Relaxed structures from a DFT study of interstitial H in amorphous In-Ga oxide (In:Ga = 1:5)

They can include metastable forms and reference structures, such as a clean host or a free molecule. Learned potentials proposed many of the starting structures, and made any amorphous part.

A periodic cell (Ga60HIn12O108, charge +1), relaxed in r2SCAN:
181
Lattice="12.9607 0 0 0 12.9607 0 0 0 12.9607" pbc="T T T"
In 7.524 5.53 0.015
O 4.941 11.782 0.149
O 12.891 2.259 0.23
O 3.476 4.918 0.21
Ga 5.516 0.91 0.366
Ga 11.979 3.888 0.408
O 10.602 9.844 0.529
Ga 4.551 6.327 0.787
O 0.629 4.942 0.922
O 7.845 10.747 0.909
Ga 3.099 12.252 0.911
O 10.795 6.802 1.012
Ga 8.582 12.649 0.991
O 5.265 2.821 1.064
O 3.464 7.751 1.117
Ga 11.551 11.803 1.146
O 7.914 7.348 1.153
Ga 9.369 2.95 1.258
O 5.593 9.345 1.345
O 7.913 4.06 1.383
O 1.027 7.956 1.35
In 12.072 8.563 1.426
O 2.291 2.629 1.623
O 2.61 10.524 1.632
Ga 6.135 11.168 1.601
O 4.256 0.544 1.707
Ga 0.587 1.514 1.833
O 6.852 12.959 1.85
O 5.886 5.684 1.913
O 1.625 12.896 1.942
O 8.928 1.361 1.961
O 10.759 4.062 1.972
O 12.625 10.559 1.987
O 11.996 0.439 2.204
O 9.93 11.802 2.205
Ga 6.208 3.877 2.312
Ga 1.535 4.164 2.297
Ga 4.049 9.499 2.289
In 9.324 9.772 2.31
Ga 3.802 2.16 2.486
Ga 10.305 5.838 2.483
Ga 1.155 11.272 2.685
Ga 2.037 7.335 2.77
Ga 7.289 7.197 2.9
O 2.565 5.53 3.004
O 0.32 2.989 3.1
O 4.933 11.111 3.063
O 10.918 8.537 3.21
Ga 7.52 1.036 3.319
O 7.735 9.04 3.363
O 4.533 3.605 3.508
O 8.78 6.139 3.561
O 3.329 8.468 3.586
O 6.938 2.796 3.697
In 10.763 0.121 3.82
O 11.626 5.784 3.76
O 3.462 1.148 4.093
O 0.795 7.511 4.129
O 5.976 7.201 4.217
Ga 4.567 12.547 4.187
In 11.782 3.683 4.301
O 8.871 0.639 4.47
Ga 3.678 5.01 4.466
Ga 11.816 7.5 4.53
O 0.792 11.328 4.481
O 6.232 0.28 4.684
O 9.836 3.839 5.021
Ga 7.15 9.434 5.067
Ga 4.134 8.216 5.24
O 10.847 11.409 5.15
O 11.396 1.594 5.252
Ga 6.047 3.098 5.311
Ga 9.446 5.594 5.29
O 2.533 3.909 5.539
Ga 12.385 10.487 5.516
Ga 3.137 2.163 5.6
O 5.414 4.869 5.603
O 3.438 6.499 5.59
O 3.706 11.802 5.613
O 5.402 9.493 5.657
O 7.922 10.969 5.663
Ga 6.644 6.562 5.792
Ga 1.391 7.831 5.874
O 12.505 8.702 5.901
In 9.245 1.978 6.019
O 10.629 6.841 5.96
O 7.882 8.009 5.998
O 12.751 3.774 6.204
In 1.792 12.184 6.171
Ga 7.046 12.527 6.208
O 2.738 8.986 6.325
O 4.808 2.221 6.418
O 8.002 5.507 6.487
O 7.387 2.782 6.609
Ga 9.594 11.482 6.574
O 2.031 1.214 6.671
O 0.645 6.406 6.791
Ga 12.04 2.245 6.914
Ga 1.314 4.656 6.926
O 8.614 0.093 7.033
O 0.278 11.073 7.058
Ga 4.44 5.584 7.178
O 5.538 7.071 7.215
In 4.376 10.579 7.182
O 9.838 9.689 7.295
Ga 8.735 8.282 7.563
O 5.837 12.156 7.593
O 10.379 2.493 7.691
Ga 7.502 4.242 7.734
In 11.768 7.065 7.71
O 12.866 1.05 8.018
O 2.897 5.21 8.02
O 10.856 11.801 8.03
Ga 5.042 2.598 8.241
O 2.557 11.345 8.198
O 5.702 4.35 8.263
Ga 1.641 1.751 8.458
O 1.005 3.579 8.554
Ga 0.947 10.217 8.56
O 9.701 7.131 8.652
O 7.45 9.036 8.713
Ga 5.908 7.959 8.832
O 12.232 8.942 8.793
Ga 10.836 10.131 8.788
H 2.515 12.107 8.831
O 3.37 2.502 8.944
O 4.704 9.45 8.867
Ga 12.068 12.729 9.009
O 8.743 4.306 9.103
O 1.765 8.739 9.295
Ga 6.145 12.714 9.321
O 6.119 1.63 9.404
Ga 9.969 2.836 9.438
O 12.499 6.129 9.445
Ga 2.706 4.179 9.556
O 6.937 6.453 9.677
O 1.88 0.509 9.777
Ga 8.726 6.069 9.797
O 4.472 7.085 9.787
O 0.123 11.362 9.858
Ga 3.448 8.594 9.96
O 7.715 11.943 9.994
O 10.873 0.428 10.214
O 11.601 3.004 10.207
Ga 12.714 4.435 10.173
O 8.693 1.818 10.315
Ga 7.852 10.023 10.251
O 9.879 10.43 10.337
O 4.619 12.251 10.316
In 0.237 7.882 10.524
Ga 5.475 5.725 10.603
O 4.172 4.433 10.688
Ga 9.116 12.949 10.698
Ga 3.256 0.511 10.92
Ga 7.04 2.319 10.979
O 1.467 4.313 10.963
O 6.236 9.861 11.224
O 11.345 7.945 11.52
O 8.476 8.674 11.498
Ga 4.721 10.821 11.529
O 6.45 3.978 11.646
O 9.106 5.808 11.585
O 3.482 9.43 11.632
O 1.793 7.065 11.744
Ga 0.739 11.38 11.663
Ga 10.156 9.319 11.802
O 12.01 5.082 11.913
In 11.453 1.275 12.02
O 4.166 1.689 11.992
O 0.727 9.577 12.051
O 2.401 12.219 12.115
O 6.947 0.999 12.231
Ga 10.755 6.345 12.195
Ga 4.508 3.511 12.325
O 5.791 6.629 12.308
Ga 1.75 5.359 12.455
O 12.383 12.323 12.542
O 9.636 12.824 12.474
O 10.335 2.917 12.685
Ga 2.151 8.583 12.862
In 6.897 8.697 12.85

A periodic cell (Ga60HIn12O108, charge +1), relaxed in HSE06:
181
Lattice="12.9607 0 0 0 12.9607 0 0 0 12.9607" pbc="T T T"
In 7.501 5.521 0.022
O 12.864 2.235 0.235
O 3.466 4.916 0.184
O 4.932 11.786 0.153
Ga 5.504 0.923 0.354
Ga 11.962 3.872 0.382
O 10.616 9.837 0.552
Ga 4.538 6.316 0.781
O 0.621 4.921 0.887
Ga 3.087 12.259 0.912
O 5.246 2.815 1.045
O 10.804 6.823 1.013
O 7.855 10.769 0.955
Ga 8.588 12.645 1.01
O 3.467 7.754 1.099
Ga 9.356 2.951 1.241
O 7.889 7.328 1.155
Ga 11.576 11.795 1.19
O 5.597 9.368 1.343
O 7.891 4.041 1.363
O 1.03 7.961 1.356
In 12.081 8.564 1.45
O 2.266 2.625 1.647
Ga 6.132 11.191 1.601
O 4.242 0.551 1.686
O 2.62 10.546 1.66
O 6.846 0.02 1.844
Ga 0.577 1.518 1.841
O 10.741 4.078 1.921
O 5.861 5.654 1.887
O 1.616 12.901 1.944
O 8.926 1.364 1.954
O 12.645 10.551 2.015
O 12.007 0.427 2.24
O 9.949 11.807 2.22
Ga 6.181 3.864 2.294
Ga 1.51 4.17 2.283
Ga 4.056 9.511 2.287
In 9.343 9.793 2.325
Ga 3.788 2.153 2.481
Ga 10.337 5.835 2.473
Ga 1.169 11.284 2.705
Ga 2.035 7.34 2.774
Ga 7.348 7.208 2.917
O 2.537 5.529 3
O 0.287 3.008 3.086
O 4.941 11.122 3.066
O 10.927 8.54 3.216
Ga 7.523 1.044 3.314
O 7.781 9.039 3.382
O 4.509 3.605 3.481
O 8.822 6.14 3.555
O 3.348 8.456 3.57
O 6.906 2.787 3.684
In 10.77 0.127 3.844
O 11.645 5.777 3.756
O 3.485 1.141 4.095
O 0.795 7.519 4.131
O 6.032 7.19 4.204
Ga 4.585 12.544 4.203
In 11.8 3.691 4.331
Ga 3.668 4.998 4.447
O 8.884 0.666 4.458
Ga 11.816 7.497 4.531
O 0.809 11.338 4.498
O 6.253 0.262 4.689
O 9.856 3.839 5.022
Ga 7.155 9.419 5.076
Ga 4.109 8.219 5.242
O 10.86 11.416 5.163
O 11.402 1.596 5.267
Ga 6.06 3.097 5.314
Ga 9.46 5.591 5.286
O 2.54 3.902 5.538
Ga 12.4 10.501 5.526
Ga 3.146 2.157 5.597
O 5.419 4.855 5.583
O 3.47 6.487 5.568
O 3.719 11.795 5.623
O 5.4 9.47 5.657
O 7.926 10.954 5.674
Ga 6.648 6.562 5.792
Ga 1.361 7.844 5.878
O 12.501 8.714 5.89
In 9.256 1.979 6.017
O 10.654 6.822 5.961
O 7.88 8.01 6.029
O 12.759 3.767 6.213
In 1.813 12.176 6.182
Ga 7.063 12.515 6.211
O 2.723 8.973 6.314
O 4.817 2.213 6.406
O 8.005 5.496 6.46
O 7.404 2.782 6.596
Ga 9.604 11.474 6.582
O 2.03 1.206 6.657
O 0.638 6.409 6.791
Ga 12.038 2.246 6.93
Ga 1.32 4.66 6.924
O 8.633 0.085 7.013
Ga 4.446 5.566 7.149
O 0.298 11.077 7.062
O 5.546 7.047 7.22
In 4.398 10.583 7.181
O 9.829 9.694 7.321
Ga 8.725 8.293 7.592
O 5.858 12.143 7.599
O 10.372 2.488 7.689
Ga 7.505 4.244 7.716
In 11.764 7.066 7.718
O 12.868 1.06 8.036
O 2.904 5.221 8.003
O 10.872 11.793 8.038
Ga 5.044 2.592 8.228
O 5.707 4.334 8.231
O 2.571 11.345 8.196
Ga 1.655 1.754 8.444
O 1.02 3.578 8.537
Ga 0.951 10.24 8.575
O 9.688 7.118 8.651
Ga 5.902 7.947 8.829
O 12.23 8.943 8.793
O 7.448 9.022 8.752
O 4.704 9.441 8.845
Ga 10.839 10.132 8.803
H 2.524 12.12 8.815
O 3.372 2.524 8.915
Ga 12.058 12.743 9.022
O 8.737 4.313 9.09
O 1.758 8.76 9.309
Ga 6.145 12.704 9.328
O 6.109 1.618 9.393
Ga 9.96 2.849 9.432
O 12.5 6.146 9.443
Ga 2.704 4.188 9.535
O 1.937 0.487 9.727
O 6.924 6.441 9.679
Ga 8.711 6.063 9.803
O 4.469 7.107 9.802
O 0.124 11.381 9.87
Ga 3.446 8.615 9.951
O 7.716 11.942 10.003
O 10.864 0.431 10.234
O 11.589 3.032 10.175
Ga 12.699 4.454 10.172
O 8.678 1.832 10.301
Ga 7.855 10.022 10.279
O 9.88 10.41 10.345
O 4.63 12.235 10.329
In 0.23 7.891 10.521
Ga 5.457 5.742 10.612
Ga 9.092 0.016 10.706
O 4.165 4.443 10.671
Ga 3.262 0.49 10.919
O 1.456 4.33 10.936
Ga 7.019 2.32 10.965
O 6.239 9.857 11.248
O 11.338 7.948 11.511
O 8.475 8.706 11.548
Ga 4.728 10.813 11.546
O 6.43 3.97 11.64
O 9.085 5.827 11.596
O 3.475 9.439 11.625
O 1.766 7.063 11.742
Ga 0.73 11.375 11.676
Ga 10.164 9.326 11.824
O 11.974 5.079 11.906
O 4.152 1.693 11.973
In 11.425 1.233 12.056
O 0.733 9.575 12.052
O 2.381 12.231 12.121
O 6.921 0.999 12.205
Ga 10.742 6.359 12.2
Ga 4.504 3.511 12.303
O 5.787 6.625 12.31
Ga 1.746 5.353 12.436
O 9.61 12.831 12.474
O 12.366 12.301 12.565
O 10.326 2.885 12.674
Ga 2.148 8.566 12.852
In 6.885 8.685 12.867

A periodic cell (Ga60HIn12O108, charge -1), relaxed in r2SCAN:
181
Lattice="12.9607 0 0 0 12.9607 0 0 0 12.9607" pbc="T T T"
O 4.938 11.804 0.114
O 12.884 2.279 0.238
O 3.303 4.976 0.24
Ga 5.497 0.987 0.307
Ga 11.963 3.897 0.437
O 10.629 9.858 0.522
Ga 4.547 6.302 0.716
O 5.261 2.917 0.887
O 7.893 10.821 0.91
Ga 3.127 12.278 0.864
O 0.582 4.954 0.996
O 10.822 6.802 1.006
Ga 8.618 12.663 0.981
O 7.889 7.294 1.121
O 3.484 7.76 1.051
Ga 9.332 2.974 1.224
Ga 11.59 11.804 1.158
O 7.854 4.062 1.332
O 1.037 7.899 1.299
O 5.637 9.366 1.272
In 12.104 8.583 1.414
Ga 6.164 11.196 1.528
O 2.308 2.659 1.563
O 2.629 10.566 1.614
O 4.289 0.582 1.702
O 6.854 0.054 1.786
Ga 0.588 1.534 1.825
O 8.962 1.372 1.937
O 1.66 12.933 1.91
O 10.717 4.071 1.979
O 5.798 5.725 1.99
O 12.675 10.57 2.005
O 12.037 0.435 2.218
Ga 4.072 9.502 2.177
O 9.972 11.802 2.202
Ga 6.119 3.895 2.272
Ga 1.587 4.193 2.32
In 9.3 9.769 2.265
Ga 10.277 5.864 2.478
Ga 3.72 2.102 2.554
Ga 2.05 7.322 2.737
Ga 1.201 11.312 2.702
Ga 7.218 7.16 2.868
O 4.975 11.107 2.998
O 0.355 3.001 3.101
O 2.601 5.548 3.058
O 10.905 8.536 3.169
Ga 7.525 1.041 3.28
O 7.747 8.997 3.334
O 4.47 3.573 3.405
O 3.329 8.501 3.483
O 6.903 2.779 3.626
O 8.745 6.131 3.55
O 11.632 5.798 3.722
In 10.784 0.1 3.816
O 3.443 1.113 4.135
O 0.774 7.537 4.061
Ga 4.61 12.519 4.155
In 11.783 3.713 4.281
O 5.958 7.344 4.264
O 8.888 0.652 4.426
Ga 3.761 5.023 4.546
Ga 11.798 7.517 4.496
O 0.841 11.384 4.499
O 6.266 0.261 4.661
O 9.845 3.861 5.043
Ga 7.133 9.341 5.05
Ga 4.131 8.325 5.122
O 11.409 1.61 5.193
O 10.903 11.41 5.159
Ga 6.122 3.13 5.291
O 5.528 4.878 5.336
Ga 9.382 5.611 5.297
O 2.521 3.9 5.462
Ga 3.176 2.18 5.631
O 3.404 6.607 5.571
Ga 12.463 10.516 5.552
O 7.944 10.904 5.613
O 3.787 11.789 5.575
O 5.404 9.527 5.691
Ga 6.485 6.472 5.837
Ga 1.384 7.846 5.802
O 10.63 6.829 5.925
O 12.51 8.705 5.864
In 9.266 1.958 5.998
O 7.823 7.937 6.032
O 2.678 9.098 6.133
O 12.768 3.753 6.189
In 1.904 12.178 6.228
Ga 7.063 12.454 6.176
O 4.85 2.307 6.422
O 7.959 5.496 6.501
O 7.43 2.785 6.596
Ga 9.613 11.436 6.551
O 2.059 1.248 6.699
O 0.705 6.374 6.751
Ga 12.078 2.197 6.857
Ga 1.353 4.589 6.907
O 8.636 0.052 6.974
O 0.314 11.094 7.102
In 4.375 10.574 7.239
O 5.489 7.034 7.288
O 9.859 9.66 7.255
Ga 8.738 8.27 7.544
Ga 3.709 6.553 7.554
O 5.895 12.098 7.595
O 10.43 2.41 7.666
In 11.794 7.034 7.673
Ga 7.575 4.217 7.763
O 12.874 0.975 7.94
O 3.022 4.916 7.963
H 2.747 7.625 8.043
O 10.85 11.766 8.037
O 2.697 11.465 8.125
Ga 5.046 2.637 8.257
Ga 1.605 1.685 8.5
O 1.001 3.538 8.565
O 5.916 4.248 8.575
O 9.749 7.14 8.613
Ga 1.237 10.447 8.591
O 7.49 9.055 8.718
O 12.197 8.843 8.768
Ga 10.874 10.079 8.758
Ga 5.993 7.911 8.876
O 4.734 9.349 8.908
O 3.395 2.338 9.002
O 8.935 4.332 9.017
Ga 12.085 12.695 8.992
Ga 6.132 12.702 9.317
O 6.135 1.593 9.362
Ga 10.033 2.811 9.403
O 12.531 6.1 9.423
O 1.786 8.935 9.463
Ga 2.742 4.048 9.588
O 7.05 6.49 9.676
Ga 8.827 6.057 9.767
O 4.523 6.894 9.772
O 0.146 11.358 9.862
Ga 3.485 8.453 9.972
O 7.72 11.948 10.001
O 1.544 0.823 10.101
Ga 12.775 4.401 10.121
O 10.898 0.418 10.194
O 8.724 1.811 10.238
O 11.634 2.989 10.228
Ga 5.651 5.346 10.304
Ga 7.866 10.038 10.261
O 9.904 10.403 10.316
O 4.585 12.265 10.301
In 0.209 7.954 10.463
Ga 9.13 0.002 10.668
Ga 3.142 0.472 10.835
O 4.202 4.245 10.774
Ga 7.065 2.364 10.872
O 1.498 4.289 10.981
O 6.234 9.889 11.217
O 6.804 4.127 11.327
O 11.368 7.964 11.534
O 8.465 8.699 11.524
Ga 4.682 10.817 11.496
O 9.212 5.831 11.552
O 3.544 9.338 11.641
O 1.746 7.081 11.674
Ga 0.727 11.377 11.668
Ga 10.154 9.32 11.804
O 12.117 5.093 11.921
In 11.492 1.306 11.973
O 3.982 1.601 12.048
O 6.903 1.081 12.149
O 0.699 9.589 12.112
O 2.427 12.113 12.069
Ga 10.836 6.346 12.191
O 5.796 6.573 12.284
O 9.638 12.878 12.445
Ga 4.062 3.416 12.456
Ga 1.574 5.422 12.452
O 12.387 12.343 12.549
O 10.347 2.95 12.674
In 6.782 8.531 12.741
Ga 2.149 8.574 12.817
In 7.559 5.492 12.851

A periodic cell (Ga60HIn12O108, charge -1), relaxed in HSE06:
181
Lattice="12.9607 0 0 0 12.9607 0 0 0 12.9607" pbc="T T T"
O 4.927 11.805 0.119
O 12.856 2.258 0.247
O 3.303 4.97 0.22
Ga 5.494 1.008 0.304
Ga 11.949 3.884 0.416
O 10.638 9.848 0.541
Ga 4.54 6.297 0.715
O 5.263 2.926 0.859
Ga 3.123 12.284 0.876
O 0.579 4.938 0.966
O 10.836 6.821 1.006
O 3.49 7.77 1.023
O 7.904 10.856 0.957
Ga 8.623 12.674 0.993
O 7.868 7.269 1.114
Ga 9.319 2.98 1.208
Ga 11.614 11.809 1.191
O 7.836 4.055 1.313
O 1.042 7.911 1.31
O 5.646 9.386 1.264
In 12.113 8.588 1.436
Ga 6.163 11.217 1.526
O 2.279 2.652 1.598
O 2.64 10.586 1.644
O 4.278 0.599 1.684
O 6.844 0.083 1.78
Ga 0.578 1.54 1.837
O 8.956 1.382 1.929
O 10.701 4.089 1.932
O 1.657 12.941 1.922
O 5.772 5.71 1.983
O 12.694 10.569 2.017
Ga 4.078 9.504 2.162
O 9.993 11.814 2.212
O 12.051 0.426 2.257
Ga 6.095 3.893 2.258
Ga 1.56 4.199 2.314
In 9.319 9.797 2.278
Ga 10.301 5.863 2.465
Ga 3.696 2.089 2.567
Ga 2.039 7.324 2.748
Ga 1.21 11.325 2.719
Ga 7.265 7.167 2.873
O 4.982 11.117 2.995
O 0.319 3.022 3.095
O 2.574 5.546 3.059
O 10.915 8.546 3.173
Ga 7.524 1.053 3.275
O 7.792 8.998 3.34
O 4.446 3.57 3.385
O 8.779 6.131 3.541
O 3.351 8.482 3.458
O 6.876 2.776 3.615
O 11.637 5.792 3.722
In 10.789 0.106 3.838
O 3.466 1.1 4.148
O 0.764 7.534 4.066
Ga 4.633 12.511 4.17
In 11.792 3.725 4.311
O 6.019 7.35 4.253
O 8.898 0.682 4.412
Ga 3.754 5.012 4.536
Ga 11.788 7.518 4.497
O 0.856 11.391 4.513
O 6.287 0.245 4.666
O 9.859 3.862 5.043
Ga 7.13 9.313 5.047
Ga 4.084 8.346 5.125
O 11.409 1.612 5.207
O 10.913 11.418 5.17
Ga 6.13 3.139 5.287
O 5.525 4.875 5.312
Ga 9.39 5.61 5.288
O 2.53 3.892 5.477
Ga 3.183 2.171 5.64
O 3.43 6.606 5.557
Ga 12.476 10.532 5.564
O 7.938 10.88 5.624
O 3.812 11.775 5.585
O 5.394 9.497 5.696
Ga 6.482 6.47 5.827
Ga 1.339 7.86 5.809
O 10.647 6.812 5.928
O 12.497 8.721 5.852
In 9.273 1.96 5.994
O 7.821 7.936 6.059
O 2.637 9.1 6.105
O 12.774 3.745 6.197
In 1.935 12.155 6.234
Ga 7.081 12.44 6.176
O 4.862 2.311 6.412
O 7.956 5.483 6.469
O 7.442 2.79 6.583
Ga 9.621 11.421 6.554
O 2.071 1.22 6.696
O 0.691 6.381 6.756
Ga 12.074 2.195 6.869
Ga 1.349 4.597 6.911
O 8.657 0.042 6.95
O 0.341 11.094 7.109
In 4.418 10.584 7.247
O 5.503 7.007 7.296
O 9.847 9.662 7.278
Ga 3.714 6.564 7.527
Ga 8.726 8.277 7.566
O 5.921 12.095 7.605
O 10.422 2.413 7.662
Ga 7.581 4.223 7.747
In 11.778 7.023 7.685
O 12.873 0.984 7.953
O 2.989 4.961 7.968
H 2.787 7.677 8.01
O 10.871 11.749 8.04
O 2.724 11.437 8.116
Ga 5.056 2.633 8.245
Ga 1.617 1.687 8.489
O 1.004 3.535 8.556
O 5.925 4.239 8.561
O 9.733 7.122 8.606
Ga 1.256 10.456 8.604
O 12.178 8.824 8.772
O 7.49 9.041 8.755
Ga 10.871 10.072 8.772
Ga 5.99 7.9 8.877
O 4.744 9.345 8.895
O 3.396 2.375 8.958
O 8.928 4.332 9.01
Ga 12.087 12.695 8.996
Ga 6.133 12.697 9.332
O 6.128 1.585 9.356
Ga 10.027 2.815 9.397
O 12.523 6.096 9.42
O 1.777 8.921 9.451
Ga 2.731 4.058 9.571
O 7.047 6.48 9.676
Ga 8.82 6.048 9.773
O 4.526 6.906 9.777
O 0.163 11.368 9.869
Ga 3.486 8.463 9.953
O 7.72 11.944 10.014
O 1.585 0.814 10.075
Ga 12.761 4.402 10.123
O 10.897 0.406 10.204
O 8.718 1.812 10.225
O 11.624 2.994 10.213
Ga 5.648 5.339 10.28
Ga 7.865 10.035 10.288
O 9.903 10.383 10.326
O 4.588 12.254 10.313
In 0.201 7.948 10.456
Ga 9.121 0.013 10.672
O 4.193 4.256 10.754
Ga 3.147 0.454 10.855
Ga 7.06 2.363 10.86
O 1.488 4.298 10.963
O 6.232 9.881 11.238
O 6.791 4.123 11.314
O 11.359 7.963 11.52
Ga 4.687 10.809 11.512
O 9.198 5.845 11.56
O 8.459 8.731 11.573
O 3.528 9.348 11.619
O 1.715 7.075 11.678
Ga 0.72 11.373 11.681
Ga 10.158 9.32 11.823
O 12.081 5.082 11.914
In 11.468 1.282 11.988
O 3.981 1.612 12.034
O 6.884 1.083 12.13
O 0.704 9.586 12.106
O 2.409 12.123 12.089
Ga 10.827 6.355 12.197
O 5.795 6.571 12.291
Ga 4.081 3.425 12.428
Ga 1.582 5.41 12.44
O 9.621 12.889 12.445
O 12.375 12.332 12.563
O 10.336 2.922 12.665
In 6.764 8.508 12.747
In 7.542 5.482 12.845
Ga 2.144 8.558 12.803

A periodic cell (Ga60HIn12O108, charge +1), relaxed in r2SCAN:
181
Lattice="12.9607 0 0 0 12.9607 0 0 0 12.9607" pbc="T T T"
O 12.938 2.28 0.241
O 4.932 11.826 0.152
Ga 5.497 0.963 0.343
O 3.285 5.109 0.263
Ga 11.989 3.894 0.447
O 10.586 9.871 0.505
Ga 4.548 6.36 0.81
O 7.808 10.733 0.917
Ga 3.12 12.311 0.926
O 5.275 2.906 1.034
O 0.57 4.981 1.008
O 10.784 6.724 0.983
Ga 8.582 12.625 1.027
Ga 11.478 11.749 1.111
Ga 9.383 2.936 1.24
O 7.895 7.399 1.173
O 3.435 7.781 1.187
O 7.971 4.123 1.321
O 1.004 7.961 1.312
O 5.533 9.376 1.347
O 2.574 2.815 1.399
In 12.045 8.559 1.385
Ga 6.106 11.191 1.604
O 2.611 10.614 1.691
O 6.851 0.015 1.825
O 4.304 0.571 1.777
Ga 0.451 1.46 1.836
O 1.615 0.019 1.92
O 8.919 1.369 1.958
O 10.782 3.996 2.027
O 5.848 5.72 2.012
O 12.625 10.572 1.978
O 11.911 0.407 2.185
Ga 6.287 3.919 2.238
Ga 1.641 4.176 2.231
O 9.883 11.747 2.226
Ga 4.02 9.546 2.348
In 9.242 9.702 2.278
Ga 10.246 5.802 2.463
Ga 3.809 2.153 2.581
Ga 2.063 7.335 2.717
Ga 1.129 11.342 2.699
Ga 7.193 7.176 2.907
O 2.634 5.526 3.019
O 0.483 2.935 3.059
O 10.849 8.487 3.134
O 4.963 11.122 3.11
Ga 7.5 1.068 3.296
O 7.658 9.019 3.392
O 8.707 6.105 3.535
O 6.957 2.848 3.64
O 4.533 3.54 3.657
O 3.245 8.551 3.658
In 10.717 0.046 3.826
O 11.532 5.748 3.773
O 0.74 7.343 4.014
O 3.358 1.133 4.123
In 11.822 3.648 4.238
Ga 4.55 12.563 4.215
O 5.88 7.252 4.268
O 8.826 0.621 4.458
Ga 3.647 5.03 4.541
Ga 11.733 7.483 4.487
O 0.798 11.408 4.499
O 6.202 0.363 4.686
O 9.862 3.814 5.013
Ga 7.059 9.438 5.091
O 11.4 1.569 5.162
Ga 5.956 3.112 5.23
O 10.855 11.361 5.152
Ga 9.411 5.56 5.253
Ga 4.072 8.246 5.299
Ga 12.427 10.451 5.493
Ga 3.095 2.164 5.637
O 2.509 3.916 5.596
O 3.271 6.57 5.6
O 5.315 4.904 5.662
Ga 1.377 7.532 5.73
O 7.852 10.978 5.671
O 3.747 11.813 5.65
Ga 6.579 6.578 5.819
O 12.491 8.642 5.774
O 5.318 9.5 5.781
O 10.559 6.827 5.938
In 9.237 1.991 5.978
O 7.799 8.02 6.028
O 12.779 3.677 6.154
Ga 7.077 12.597 6.188
In 1.83 12.18 6.282
O 4.778 2.234 6.42
O 7.937 5.475 6.424
O 2.455 8.899 6.38
O 7.341 2.768 6.525
Ga 9.584 11.445 6.561
O 2.047 1.223 6.761
Ga 12.048 2.156 6.838
O 0.581 6.28 6.806
O 8.668 0.091 7.008
Ga 1.293 4.569 6.987
O 0.332 10.895 7.067
Ga 4.471 5.515 7.333
O 5.474 7.048 7.257
O 9.808 9.668 7.253
In 4.515 10.736 7.344
Ga 8.69 8.287 7.573
O 10.408 2.41 7.662
Ga 7.492 4.198 7.68
In 11.694 6.958 7.699
O 5.925 12.273 7.655
Ga 1.581 9.734 7.848
O 12.864 0.968 7.959
O 10.904 11.732 7.988
O 2.912 5.11 8.118
O 2.633 11.258 8.12
Ga 5.028 2.546 8.239
O 5.71 4.305 8.314
Ga 1.589 1.737 8.54
O 0.96 3.55 8.597
O 9.654 7.103 8.613
O 12.186 8.776 8.724
O 7.419 9.046 8.731
Ga 10.902 10.043 8.702
Ga 5.911 7.888 8.899
O 4.676 9.334 8.902
O 3.379 2.421 9.009
O 8.798 4.285 8.985
Ga 12.006 12.729 8.989
O 1.833 8.582 9.245
O 6.16 1.688 9.418
Ga 9.988 2.815 9.393
H 1.118 11.683 9.402
Ga 6.174 12.788 9.418
O 12.434 6.069 9.463
Ga 2.823 4.111 9.7
O 6.945 6.448 9.695
Ga 8.718 6.011 9.755
O 4.487 6.919 9.866
O 0.268 11.517 9.868
Ga 3.469 8.442 10.039
O 1.599 0.83 10.111
Ga 12.774 4.372 10.119
O 7.727 11.961 10.052
O 10.849 0.384 10.23
O 11.603 2.969 10.223
O 8.713 1.852 10.326
Ga 7.851 10.032 10.256
O 9.929 10.354 10.261
O 4.59 12.303 10.321
In 0.212 7.944 10.423
Ga 5.551 5.553 10.706
Ga 9.084 0.047 10.764
Ga 3.166 0.51 10.909
O 4.235 4.223 10.939
Ga 7.065 2.469 10.965
O 1.503 4.302 11.008
O 6.21 9.915 11.231
O 6.849 4.234 11.395
O 9.227 5.847 11.514
O 8.455 8.716 11.529
Ga 4.663 10.845 11.529
O 11.423 7.977 11.6
O 1.736 7.129 11.695
O 3.491 9.383 11.66
Ga 0.75 11.41 11.741
Ga 10.163 9.309 11.768
O 12.142 5.065 11.924
In 11.529 1.324 11.951
O 0.712 9.614 12.032
O 3.999 1.607 12.132
Ga 10.864 6.326 12.144
O 2.438 12.144 12.124
O 6.898 1.118 12.179
O 5.801 6.63 12.368
Ga 1.544 5.476 12.453
O 9.631 12.826 12.515
O 12.365 12.35 12.554
O 10.388 2.933 12.693
Ga 3.877 3.386 12.714
Ga 2.119 8.61 12.85
In 7.646 5.612 12.894
In 6.842 8.727 12.852
